Relaxed structures from a DFT study of interstitial H in amorphous In-Ga oxide (In:Ga = 2:1)

They can include metastable forms and reference structures, such as a clean host or a free molecule. Learned potentials proposed many of the starting structures, and made any amorphous part.

A periodic cell (Ga24HIn48O108, charge +1), relaxed in HSE06:
181
Lattice="13.2038 0 0 0 13.2038 0 0 0 13.2038" pbc="T T T"
In 2.361 1.481 0.093
O 10.95 3.056 0.082
O 0.089 5.631 0.127
In 4.053 5.55 0.067
In 7.304 9.155 0.172
In 7.599 5.516 0.335
O 8.425 7.514 0.275
In 5.418 2.491 0.385
O 8.793 0.714 0.462
O 9.98 5.521 0.513
Ga 4.725 10.872 0.582
O 2.934 10.372 0.741
O 5.721 4.454 0.8
In 12.425 10.173 0.814
Ga 12.274 2.124 1.114
O 12.187 8.191 1.109
In 10.332 12.645 1.067
O 8.259 3.599 1.16
In 10.323 7.446 1.177
Ga 1.923 11.871 1.157
O 3.471 2.735 1.319
Ga 2.855 8.627 1.348
O 6.128 0.981 1.635
In 0.083 6.525 1.941
O 2.691 0.126 2.032
O 6.633 6.53 2.055
O 0.531 11.228 2.091
In 10.016 4.237 2.22
O 3.752 5.368 2.156
O 10.994 10.969 2.183
O 7.308 9.378 2.325
O 11.794 0.649 2.352
O 5.092 11.178 2.371
O 1.445 8.077 2.502
In 7.987 1.131 2.632
O 11.916 3.199 2.648
O 8.811 12.448 2.631
Ga 2.798 3.728 2.722
Ga 5.584 5.184 2.75
O 11.429 5.998 2.682
O 4.087 8.4 2.705
In 4.797 13.118 2.904
Ga 7.869 7.466 3.045
O 9.586 8.246 2.996
In 9.073 10.421 2.965
O 1.413 5.177 3.136
O 1.451 2.469 3.284
O 9.458 2.362 3.405
O 8.816 5.689 3.483
In 12.432 12.095 3.547
In 3.002 6.806 3.613
Ga 2.066 0.821 3.74
O 6.646 3.997 3.68
In 5.547 9.559 3.723
Ga 11.092 1.652 3.872
O 6.342 0.642 4.233
O 3.881 3.258 4.216
In 0.107 3.845 4.197
In 0.807 9.11 4.296
O 4.716 5.892 4.443
In 10.607 6.552 4.534
O 3.55 0.109 4.583
O 6.991 8.04 4.614
O 12.502 10.415 4.683
O 0.805 13.131 4.731
O 11.227 0.001 4.915
In 5.786 2.543 4.87
Ga 8.02 4.632 4.921
O 12.305 7.894 5.031
O 9.653 10.43 4.96
O 6.661 10.935 5.028
O 2.327 10.21 5.178
O 12.074 2.46 5.304
O 12.196 5.216 5.305
O 1.916 7.496 5.254
Ga 11.179 9.336 5.538
O 4.748 8.554 5.627
Ga 5.67 6.928 5.673
Ga 6.84 12.671 5.652
O 9.609 5.086 5.825
O 8.453 0.326 5.938
O 7.589 3.016 5.891
In 3.57 4.394 5.939
In 7.941 9.463 5.948
O 9.753 7.978 6.023
O 1.529 4.442 6.06
In 2.48 12.114 6.145
O 7.095 5.788 6.187
In 0.375 6.443 6.237
In 10.001 12.166 6.316
In 12.734 0.698 6.424
Ga 3.172 9.057 6.433
O 4.917 2.899 6.806
In 11.102 3.941 6.77
O 4.65 5.808 7.04
Ga 8.383 1.852 7.139
O 11.238 10.252 7.154
O 5.968 13.125 7.246
O 8.507 11.049 7.338
O 3.049 0.555 7.416
In 8.846 6.588 7.448
O 0.766 12.349 7.445
O 3.394 10.654 7.45
O 10.146 2.28 7.553
Ga 4.695 1.206 7.687
O 0.576 1.949 7.756
Ga 1.081 3.703 7.808
In 6.22 4.499 7.834
O 7.692 8.448 7.792
O 11.33 12.956 7.811
O 2.714 7.953 7.857
O 12.726 4.618 7.972
O 13.163 7.31 8.025
O 10.16 5.113 8.352
In 9.729 9.605 8.486
In 12.581 11.215 8.525
O 7.513 3.069 8.555
O 8.326 0.589 8.68
O 2.599 4.306 8.652
In 7.273 11.935 8.838
In 3.746 6.327 8.851
In 1.58 0.49 8.968
O 7.501 5.796 8.958
O 10.116 7.683 9.141
Ga 1.295 8.069 9.075
O 5.786 10.443 9.125
In 11.813 6.1 9.233
Ga 3.969 10.695 9.153
In 10.378 1.095 9.298
Ga 6.823 8.867 9.426
O 4.907 1.71 9.488
O 0.67 9.736 9.54
O 5.074 4.836 9.736
O 5.308 7.662 9.698
In 8.887 4.444 9.878
O 8.285 10.293 9.913
O 11.186 10.359 9.885
O 3.14 12.315 9.913
In 7.131 1.726 10.076
In 3.559 3.335 10.329
O 2.418 7.08 10.313
O 0.185 12.343 10.299
O 12.088 1.468 10.539
O 1.806 1.998 10.461
Ga 6.416 6.163 10.594
O 6.581 12.903 10.643
O 9.209 2.528 10.665
O 12.954 7.126 10.678
O 3.322 9.867 10.676
O 7.632 7.813 10.827
O 10.161 12.804 10.77
Ga 9.447 7.473 10.929
In 4.534 0.119 11.038
O 12.971 4.343 10.957
O 10.317 5.783 10.961
In 12.324 9.034 11.051
Ga 0.187 2.572 11.18
In 1.67 11.077 11.181
In 9.673 10.823 11.414
Ga 11.926 12.876 11.369
O 7.577 4.923 11.528
In 4.157 8.193 11.52
In 1.223 5.88 11.61
O 2.848 4.584 11.905
O 10.377 8.731 11.937
O 4.035 1.861 12.063
O 6.878 1.86 12.174
O 5.422 6.617 12.156
O 0.477 9.868 12.382
H 11.224 1.428 12.543
In 11.536 4.91 12.454
In 8.887 2.592 12.712
O 11.324 11.429 12.688
O 1.888 12.672 12.714
In 7.154 12.902 12.775
O 5.365 9.434 12.892
O 8.189 11.041 12.945
O 5.091 12.424 12.909
O 11.658 0.682 12.993
O 0.506 2.351 13.117
O 2.915 7.429 13.166

A periodic cell (Ga24HIn48O108, charge +1), relaxed in r2SCAN:
181
Lattice="13.2038 0 0 0 13.2038 0 0 0 13.2038" pbc="T T T"
In 2.387 1.476 0.097
In 4.067 5.53 0.057
O 0.059 5.636 0.09
In 7.227 9.041 0.141
O 12.05 0.408 0.208
O 8.425 7.437 0.188
In 5.469 2.474 0.339
In 7.66 5.404 0.347
O 8.855 0.616 0.478
O 9.924 5.421 0.521
Ga 4.686 10.853 0.553
O 2.889 10.359 0.704
O 5.77 4.433 0.785
In 12.378 10.184 0.883
Ga 12.294 2.082 0.998
O 12.175 8.171 1.044
In 10.303 7.41 1.141
O 8.313 3.363 1.206
Ga 1.877 11.86 1.155
O 3.542 2.704 1.327
Ga 2.843 8.612 1.309
In 10.422 12.684 1.271
O 6.176 0.905 1.531
In 0.079 6.524 1.914
O 2.653 0.127 2.005
O 6.649 6.512 2.024
O 3.775 5.35 2.14
O 0.56 11.161 2.185
In 10.059 4.189 2.256
O 7.285 9.337 2.307
O 11.019 10.935 2.336
O 5.078 11.16 2.336
In 8.03 1.271 2.542
O 11.99 3.251 2.462
O 1.436 8.079 2.473
O 11.77 0.655 2.629
O 11.41 6.01 2.639
Ga 2.82 3.719 2.699
Ga 5.599 5.177 2.745
O 4.091 8.371 2.657
O 8.834 12.526 2.763
In 4.826 13.121 2.843
Ga 7.861 7.459 3.034
O 9.577 8.236 2.978
In 9.015 10.449 2.981
O 1.429 5.196 3.107
O 1.465 2.478 3.248
O 9.478 2.433 3.548
O 8.814 5.67 3.464
O 6.671 3.969 3.644
In 2.991 6.804 3.597
Ga 2.094 0.844 3.728
In 5.521 9.556 3.709
In 12.469 12.108 3.651
Ga 11.013 1.574 4.056
In 0.067 3.847 4.097
O 6.388 0.664 4.165
O 3.89 3.25 4.2
In 0.815 9.17 4.223
O 4.729 5.893 4.428
O 3.602 0.127 4.525
In 10.594 6.585 4.5
O 6.991 8.026 4.611
O 0.872 13.162 4.803
In 5.796 2.532 4.851
Ga 8.043 4.608 4.905
O 12.301 7.934 4.944
O 12.597 10.49 4.877
O 9.679 10.422 4.969
O 6.717 10.942 4.953
O 2.404 10.229 5.06
O 11.267 13.181 5.114
O 12.194 5.238 5.241
O 12.092 2.488 5.312
O 1.927 7.555 5.253
O 4.74 8.561 5.617
Ga 11.204 9.358 5.558
Ga 6.91 12.687 5.564
Ga 5.68 6.937 5.671
O 9.615 5.1 5.821
O 8.508 0.339 5.923
O 7.602 3.013 5.897
In 3.588 4.428 5.901
In 7.954 9.449 5.934
O 1.544 4.505 6.025
O 9.773 7.981 6.042
In 2.476 12.106 6.067
O 7.101 5.773 6.165
In 0.352 6.482 6.22
Ga 3.118 9.024 6.378
In 10.004 12.137 6.407
In 12.743 0.73 6.512
O 4.944 2.939 6.792
In 11.12 3.963 6.753
O 4.66 5.846 7.028
Ga 8.424 1.849 7.139
O 3.151 0.601 7.23
O 11.211 10.261 7.196
O 6.024 13.123 7.178
O 8.474 11.03 7.341
In 8.846 6.579 7.439
O 3.312 10.641 7.409
Ga 4.792 1.225 7.621
O 10.203 2.26 7.552
O 0.808 12.414 7.551
O 0.615 2.038 7.751
Ga 1.102 3.801 7.771
In 6.236 4.5 7.814
O 7.669 8.435 7.785
O 12.762 4.746 7.904
O 2.656 7.98 7.865
O 11.348 12.949 7.937
O 13.084 7.445 7.974
O 10.177 5.103 8.353
O 7.527 3.053 8.548
In 9.691 9.591 8.519
O 2.616 4.346 8.647
In 12.556 11.224 8.564
O 8.357 0.562 8.67
In 1.827 0.635 8.806
In 3.723 6.347 8.823
In 7.223 11.936 8.806
O 7.504 5.8 8.957
Ga 1.225 8.103 9.101
O 5.73 10.437 9.06
Ga 3.91 10.672 9.101
In 11.796 6.164 9.225
O 10.077 7.672 9.178
In 10.39 1.078 9.361
O 4.894 1.68 9.439
Ga 6.78 8.871 9.409
O 0.661 9.819 9.59
O 5.084 4.837 9.723
O 5.282 7.664 9.672
In 8.893 4.443 9.878
O 8.217 10.294 9.916
O 11.113 10.395 9.929
O 3.08 12.335 9.853
In 7.154 1.699 10.07
H 13.119 0.105 10.302
In 3.592 3.348 10.324
O 2.42 7.111 10.312
O 1.837 1.993 10.419
O 13.162 12.325 10.503
O 12.187 1.37 10.591
O 9.261 2.523 10.613
Ga 6.404 6.154 10.591
O 13.009 7.219 10.615
O 6.559 12.882 10.627
O 3.32 9.901 10.674
O 7.581 7.823 10.833
O 12.98 4.365 10.883
In 4.515 0.089 11.015
O 10.321 5.794 10.975
Ga 9.393 7.456 10.981
O 10.02 12.909 10.966
In 12.262 9.08 11.119
Ga 0.223 2.602 11.185
In 1.672 11.097 11.214
O 7.566 4.902 11.513
In 4.109 8.174 11.491
In 9.563 10.828 11.459
In 1.231 5.906 11.607
Ga 11.697 12.963 11.753
O 2.842 4.571 11.899
O 4.064 1.867 12.028
O 10.333 8.711 11.974
O 5.404 6.618 12.14
O 6.957 1.826 12.162
In 11.527 4.865 12.434
O 0.43 9.943 12.424
In 9.034 2.437 12.678
O 1.938 12.66 12.696
O 11.136 11.347 12.789
In 7.135 12.871 12.817
O 5.278 9.37 12.903
O 5.038 12.407 12.884
O 8.045 10.962 12.957
O 0.591 2.449 13.061
O 11.02 2.968 13.12
O 2.851 7.385 13.142

A periodic cell (Ga24HIn48O108, charge +1), relaxed in HSE06:
181
Lattice="13.2038 0 0 0 13.2038 0 0 0 13.2038" pbc="T T T"
In 2.377 1.482 0.101
In 4.068 5.555 0.064
O 0.068 5.676 0.058
O 11.975 0.45 0.195
O 8.422 7.469 0.247
In 7.242 9.075 0.178
In 7.66 5.433 0.338
In 5.451 2.485 0.351
O 8.822 0.636 0.5
O 9.972 5.47 0.519
Ga 4.702 10.876 0.568
O 2.908 10.381 0.739
O 5.755 4.443 0.78
Ga 12.259 2.129 0.904
In 12.372 10.191 0.862
O 8.325 3.464 1.143
O 12.166 8.188 1.064
Ga 1.877 11.875 1.149
In 10.311 7.418 1.171
O 3.503 2.729 1.312
Ga 2.858 8.633 1.336
In 10.404 12.684 1.272
O 6.132 0.969 1.603
In 0.087 6.532 1.891
O 2.642 0.141 2.007
O 6.66 6.502 2.042
O 3.774 5.361 2.147
O 0.527 11.204 2.133
In 10.036 4.201 2.232
O 7.302 9.349 2.333
O 10.998 10.922 2.303
O 11.955 3.24 2.384
O 5.092 11.175 2.353
O 1.439 8.075 2.483
O 11.733 0.598 2.647
In 7.998 1.182 2.575
Ga 2.809 3.719 2.71
Ga 5.596 5.174 2.743
O 11.447 5.999 2.664
O 4.087 8.394 2.696
O 8.812 12.475 2.744
In 4.807 13.122 2.873
Ga 7.867 7.451 3.045
O 9.581 8.218 2.997
In 9.044 10.421 2.997
O 1.413 5.171 3.086
O 1.463 2.479 3.294
O 9.457 2.374 3.474
O 8.84 5.652 3.471
In 2.994 6.8 3.59
In 12.457 12.082 3.643
Ga 2.06 0.824 3.734
O 6.668 3.991 3.662
In 5.541 9.56 3.719
In 0.002 3.827 4.021
Ga 10.966 1.513 4.054
O 6.361 0.645 4.209
O 3.914 3.256 4.189
In 0.81 9.11 4.271
O 4.719 5.898 4.436
O 3.559 0.091 4.523
In 10.615 6.558 4.514
O 6.993 8.021 4.618
O 12.561 10.43 4.803
O 0.849 13.136 4.81
In 5.818 2.541 4.851
Ga 8.047 4.614 4.916
O 12.298 7.896 5
O 9.665 10.407 4.985
O 6.698 10.928 4.999
O 2.349 10.208 5.131
O 11.264 13.148 5.132
O 12.218 5.194 5.245
O 1.928 7.513 5.238
O 12.047 2.467 5.269
O 4.752 8.563 5.628
Ga 11.19 9.332 5.567
Ga 6.899 12.673 5.601
Ga 5.679 6.933 5.675
O 9.628 5.099 5.825
O 8.505 0.319 5.94
O 7.633 2.994 5.87
In 3.614 4.436 5.878
In 7.95 9.443 5.946
O 9.765 7.967 6.037
O 1.594 4.537 6.076
In 2.472 12.1 6.086
O 7.101 5.767 6.173
In 0.38 6.435 6.208
Ga 3.153 9.045 6.411
In 10.002 12.126 6.421
In 12.741 0.729 6.5
O 4.957 2.939 6.782
In 11.116 3.946 6.753
O 4.663 5.836 7.04
Ga 8.421 1.845 7.142
O 3.176 0.583 7.241
O 11.222 10.259 7.191
O 6.034 13.128 7.211
In 8.849 6.578 7.44
O 3.356 10.662 7.424
O 8.484 11.024 7.354
Ga 4.803 1.236 7.634
O 10.194 2.261 7.565
O 0.81 12.418 7.564
O 0.651 2.029 7.699
Ga 1.116 3.8 7.779
In 6.226 4.51 7.834
O 7.675 8.435 7.787
O 12.74 4.685 7.916
O 2.68 7.987 7.87
O 11.351 12.951 7.933
O 13.134 7.374 7.97
O 10.171 5.104 8.35
O 7.503 3.044 8.533
In 9.704 9.597 8.516
In 12.557 11.231 8.563
O 8.355 0.564 8.68
O 2.586 4.371 8.713
In 1.841 0.642 8.789
In 3.729 6.351 8.835
In 7.24 11.934 8.82
O 7.511 5.792 8.953
O 10.097 7.677 9.142
Ga 1.239 8.098 9.089
O 5.75 10.444 9.09
Ga 3.933 10.692 9.123
In 11.807 6.146 9.199
In 10.379 1.074 9.359
Ga 6.793 8.87 9.411
O 4.89 1.7 9.451
O 0.662 9.81 9.571
O 5.084 4.848 9.726
O 5.289 7.672 9.686
In 8.893 4.447 9.876
O 8.242 10.295 9.913
O 11.129 10.392 9.917
O 3.097 12.348 9.871
In 7.15 1.709 10.068
H 13.122 0.091 10.303
In 3.584 3.362 10.335
O 2.423 7.122 10.315
O 1.829 1.999 10.384
O 13.157 12.321 10.515
O 12.18 1.361 10.567
O 9.222 2.523 10.61
Ga 6.41 6.168 10.594
O 12.998 7.207 10.598
O 6.551 12.9 10.617
O 3.323 9.912 10.685
O 7.607 7.815 10.815
O 12.987 4.367 10.877
O 10.324 5.799 10.948
Ga 9.417 7.464 10.934
In 4.518 0.112 11.029
O 10.013 12.9 10.954
Ga 0.213 2.599 11.146
In 12.276 9.069 11.092
In 1.671 11.1 11.208
O 7.578 4.931 11.512
In 4.124 8.194 11.506
In 9.586 10.814 11.452
In 1.231 5.887 11.566
Ga 11.683 12.97 11.744
O 2.857 4.598 11.902
O 10.345 8.713 11.935
O 4.049 1.874 12.038
O 5.402 6.63 12.138
O 6.934 1.823 12.167
In 11.533 4.91 12.412
O 0.415 9.953 12.4
In 9.01 2.451 12.678
O 1.95 12.666 12.69
O 11.135 11.365 12.787
In 7.157 12.871 12.767
O 5.304 9.397 12.918
O 8.056 10.971 12.929
O 5.077 12.422 12.89
O 0.585 2.432 13.016
O 11.006 3.005 13.02
O 2.897 7.424 13.165

A periodic cell (Ga24HIn48O108, charge +1), relaxed in r2SCAN:
181
Lattice="13.2038 0 0 0 13.2038 0 0 0 13.2038" pbc="T T T"
In 4.079 5.524 0.008
O 12.002 0.453 0.053
O 0.127 5.587 0.149
In 7.192 9.085 0.108
In 2.453 1.439 0.256
In 7.679 5.427 0.262
In 5.514 2.464 0.42
O 8.874 0.647 0.527
Ga 4.669 10.878 0.568
O 5.768 4.453 0.743
O 10.129 5.659 0.654
O 2.881 10.355 0.676
In 10.23 7.705 0.861
In 12.451 10.141 0.853
Ga 12.283 2.031 0.982
O 8.399 3.58 1.051
In 10.458 12.622 1.127
O 12.172 8.145 1.201
Ga 2.829 8.596 1.241
Ga 1.869 11.822 1.211
O 6.224 0.864 1.582
O 3.65 2.565 1.58
O 6.744 6.519 1.922
In 0.053 6.51 1.973
O 2.598 0.091 2.088
O 3.745 5.316 2.079
In 10.089 4.213 2.216
O 7.291 9.34 2.239
O 11.049 10.891 2.259
O 0.597 11.046 2.258
O 1.46 8.068 2.42
O 5.041 11.195 2.353
O 11.773 0.545 2.525
O 11.907 3.032 2.555
O 4.115 8.385 2.553
In 8.03 1.084 2.697
Ga 5.64 5.212 2.669
O 8.876 12.414 2.704
Ga 2.816 3.75 2.81
O 9.606 8.218 2.823
In 9.068 10.379 2.931
In 4.768 13.16 2.885
O 11.723 5.577 3.023
Ga 7.921 7.408 3.025
O 1.446 5.255 3.227
O 1.414 2.568 3.318
O 9.431 2.4 3.481
O 8.852 5.693 3.465
O 6.657 3.939 3.592
In 3.052 6.811 3.559
In 12.409 12.087 3.642
In 5.542 9.552 3.652
Ga 2.029 0.92 3.768
Ga 11.091 1.665 3.893
In 13.121 4.024 4.121
In 0.873 9.294 4.094
O 6.333 0.676 4.22
O 4.879 6.048 4.216
O 3.821 3.417 4.378
O 3.571 0.289 4.586
In 10.638 6.498 4.579
O 7.053 8.064 4.561
O 0.822 13.175 4.78
In 5.696 2.572 4.858
Ga 8.026 4.563 4.852
O 12.35 7.947 4.871
O 9.691 10.394 4.942
O 12.609 10.497 4.885
O 11.217 0.035 5.043
O 2.459 10.331 4.998
O 6.671 10.966 4.953
O 1.992 7.689 5.162
O 12.047 2.554 5.297
Ga 11.232 9.343 5.546
O 12.177 5.315 5.647
Ga 5.689 6.933 5.592
O 4.792 8.587 5.577
Ga 6.825 12.686 5.631
O 9.587 4.968 5.78
O 8.431 0.357 5.932
O 7.483 3.044 5.946
In 7.936 9.501 5.899
O 9.813 7.931 6.008
O 1.365 4.557 6.149
O 7.106 5.794 6.103
In 0.465 6.65 6.141
In 2.435 12.164 6.105
In 3.381 4.206 6.252
Ga 3.163 9.09 6.291
In 9.975 12.172 6.353
In 12.696 0.739 6.454
O 4.906 2.831 6.866
In 11.087 3.947 6.866
O 4.626 5.781 6.913
Ga 8.357 1.856 7.158
O 11.203 10.234 7.19
O 5.944 13.076 7.248
O 8.456 11.068 7.317
O 3.023 0.563 7.418
In 8.767 6.589 7.362
O 3.282 10.645 7.409
O 0.725 12.364 7.468
O 10.126 2.276 7.585
Ga 4.687 1.153 7.725
In 6.237 4.463 7.729
O 2.677 7.952 7.725
O 7.68 8.473 7.737
O 0.548 1.977 7.751
Ga 0.958 3.753 7.849
O 11.289 12.962 7.892
O 13.163 7.325 8.017
O 10.104 5.212 8.312
O 2.64 4.235 8.495
O 12.609 4.456 8.49
In 9.666 9.629 8.505
O 7.506 3.064 8.581
In 12.521 11.26 8.581
O 8.321 0.578 8.695
In 3.742 6.352 8.741
In 7.217 11.959 8.84
O 7.442 5.805 8.877
In 1.544 0.489 8.974
Ga 1.329 8.157 8.983
O 5.718 10.456 9.065
Ga 3.899 10.726 9.099
In 11.676 6.329 9.18
O 10.045 7.743 9.253
Ga 6.75 8.892 9.341
In 10.387 1.105 9.356
O 4.904 1.695 9.519
O 0.598 9.733 9.548
O 5.236 7.681 9.585
O 5.035 4.849 9.659
In 8.847 4.456 9.842
O 8.23 10.337 9.919
O 11.11 10.379 9.931
O 3.112 12.326 9.911
H 12.827 4.255 9.983
In 7.145 1.716 10.118
O 2.366 7.1 10.201
In 3.573 3.342 10.312
O 1.862 1.994 10.432
O 0.14 12.351 10.37
Ga 6.363 6.173 10.509
O 12.141 1.494 10.587
O 9.245 2.545 10.618
O 3.229 9.85 10.591
O 7.52 7.844 10.713
O 6.554 12.893 10.679
O 12.806 7.061 10.82
O 10.144 12.911 10.932
O 13.079 4.257 10.978
O 10.234 5.773 10.988
Ga 9.307 7.467 11.042
In 4.503 0.136 11.065
In 12.287 9.056 11.069
In 1.643 11.106 11.228
Ga 0.293 2.451 11.318
O 7.506 4.941 11.438
In 4.113 8.206 11.426
In 9.616 10.902 11.437
Ga 11.931 13.002 11.536
In 1.289 6.072 11.707
O 2.821 4.611 11.852
O 10.364 8.698 12.023
O 4.054 1.904 12.13
O 5.368 6.649 12.071
O 6.98 1.84 12.215
In 11.544 5.003 12.446
O 0.498 9.803 12.416
In 9.116 2.424 12.683
O 11.269 11.306 12.716
O 5.255 9.426 12.847
O 1.891 12.655 12.771
O 8.098 10.987 12.949
O 5.024 12.447 12.932
In 7.138 12.895 12.865
O 2.814 7.38 13.046
O 8.374 7.448 13.103
O 0.657 2.412 13.166
O 11.066 3.103 13.185

A periodic cell (Ga24HIn48O108, charge +1), relaxed in HSE06:
181
Lattice="13.2038 0 0 0 13.2038 0 0 0 13.2038" pbc="T T T"
O 11.959 0.461 0.042
In 4.076 5.53 0.015
O 0.122 5.626 0.121
In 7.208 9.113 0.146
In 2.437 1.444 0.254
In 7.65 5.456 0.251
In 5.485 2.466 0.423
O 8.852 0.653 0.515
Ga 4.675 10.882 0.578
O 5.76 4.451 0.744
O 10.181 5.682 0.659
O 2.891 10.36 0.701
In 10.237 7.714 0.846
In 12.441 10.154 0.846
Ga 12.254 2.041 0.946
O 8.418 3.644 1.02
In 10.438 12.627 1.123
O 12.169 8.165 1.21
Ga 1.873 11.833 1.203
Ga 2.828 8.602 1.263
O 3.604 2.61 1.543
O 6.187 0.903 1.623
O 6.761 6.513 1.944
In 0.044 6.514 1.956
O 2.602 0.103 2.081
O 3.756 5.329 2.085
In 10.084 4.234 2.206
O 11.03 10.902 2.239
O 0.573 11.086 2.215
O 7.286 9.37 2.258
O 1.451 8.061 2.435
O 5.036 11.198 2.366
O 11.753 0.529 2.522
O 11.883 3.028 2.521
O 4.099 8.396 2.585
In 8.009 1.049 2.702
Ga 5.638 5.221 2.679
O 8.845 12.393 2.673
Ga 2.811 3.751 2.822
O 9.594 8.233 2.788
In 9.08 10.374 2.94
In 4.765 13.147 2.913
O 11.742 5.574 3.03
Ga 7.94 7.402 3.041
O 1.442 5.231 3.204
O 9.417 2.368 3.435
O 1.422 2.558 3.355
O 8.88 5.696 3.486
O 6.661 3.968 3.615
In 3.047 6.801 3.559
In 12.402 12.076 3.627
In 5.552 9.55 3.653
Ga 2.013 0.895 3.77
Ga 11.071 1.644 3.877
In 13.107 3.998 4.088
In 0.856 9.234 4.142
O 6.314 0.679 4.249
O 4.872 6.058 4.222
O 3.84 3.418 4.38
O 3.54 0.235 4.585
In 10.665 6.464 4.606
O 7.06 8.07 4.565
O 12.563 10.449 4.814
O 0.805 13.153 4.781
In 5.72 2.591 4.864
Ga 8.03 4.578 4.871
O 12.352 7.915 4.918
O 11.213 0.011 5.039
O 9.664 10.376 4.954
O 6.647 10.969 4.984
O 2.398 10.299 5.061
O 1.991 7.641 5.166
O 12.027 2.534 5.269
O 12.198 5.264 5.637
Ga 5.69 6.933 5.591
O 4.799 8.589 5.584
Ga 11.213 9.321 5.553
Ga 6.815 12.69 5.655
O 9.595 4.964 5.795
O 7.499 3.044 5.946
In 7.914 9.515 5.91
O 8.426 0.349 5.953
O 9.825 7.905 6.002
O 7.108 5.8 6.115
In 0.474 6.603 6.143
In 2.43 12.151 6.122
O 1.395 4.554 6.162
In 3.398 4.205 6.255
Ga 3.181 9.094 6.317
In 12.692 0.729 6.438
In 9.973 12.168 6.354
O 4.916 2.832 6.864
In 11.088 3.938 6.873
O 4.632 5.774 6.924
Ga 8.356 1.858 7.168
O 11.206 10.236 7.184
O 8.464 11.07 7.327
O 5.95 13.087 7.273
O 3.035 0.549 7.426
In 8.774 6.591 7.366
O 3.322 10.656 7.42
O 0.725 12.363 7.475
O 10.121 2.285 7.604
Ga 4.689 1.161 7.737
O 0.555 1.965 7.721
In 6.234 4.471 7.748
O 2.692 7.959 7.739
O 7.696 8.479 7.736
Ga 0.966 3.74 7.843
O 11.289 12.962 7.88
O 13.186 7.289 8.007
O 10.109 5.215 8.317
O 2.644 4.223 8.499
O 12.614 4.443 8.477
In 9.679 9.633 8.502
O 7.494 3.066 8.584
In 12.521 11.265 8.584
O 8.317 0.587 8.707
In 3.761 6.37 8.747
In 7.231 11.963 8.85
O 7.454 5.801 8.874
In 1.552 0.492 8.959
Ga 1.327 8.143 8.983
O 5.738 10.462 9.087
Ga 3.918 10.733 9.117
In 11.688 6.324 9.165
O 10.067 7.747 9.232
Ga 6.77 8.897 9.345
In 10.38 1.101 9.355
O 4.896 1.71 9.529
O 0.6 9.726 9.532
O 5.248 7.693 9.601
O 5.034 4.863 9.656
In 8.851 4.46 9.843
O 8.251 10.338 9.912
O 11.123 10.369 9.925
O 3.127 12.332 9.923
H 12.833 4.258 9.982
In 7.141 1.726 10.122
O 2.381 7.101 10.2
In 3.562 3.353 10.304
O 1.85 2.003 10.405
O 0.142 12.349 10.37
Ga 6.37 6.186 10.509
O 12.132 1.486 10.574
O 9.222 2.55 10.627
O 3.241 9.861 10.61
O 7.546 7.834 10.696
O 6.551 12.913 10.671
O 12.835 7.073 10.778
O 10.151 12.892 10.904
O 13.078 4.255 10.968
O 10.249 5.777 10.979
Ga 9.329 7.468 11.014
In 4.505 0.145 11.074
In 12.301 9.054 11.056
In 1.643 11.112 11.221
Ga 0.284 2.445 11.294
O 7.519 4.966 11.434
In 4.126 8.218 11.444
In 9.629 10.894 11.429
Ga 11.922 12.999 11.529
In 1.298 6.075 11.691
O 2.833 4.628 11.845
O 10.38 8.684 12.008
O 4.037 1.893 12.136
O 5.359 6.645 12.069
O 6.957 1.844 12.219
In 11.546 5.005 12.438
O 0.477 9.833 12.401
In 9.091 2.44 12.688
O 11.252 11.312 12.719
O 1.912 12.658 12.765
In 7.145 12.897 12.835
O 5.274 9.426 12.872
O 8.098 10.994 12.917
O 5.058 12.435 12.925
O 0.639 2.39 13.141
O 11.052 3.109 13.14
O 2.83 7.396 13.058
O 8.367 7.47 13.125
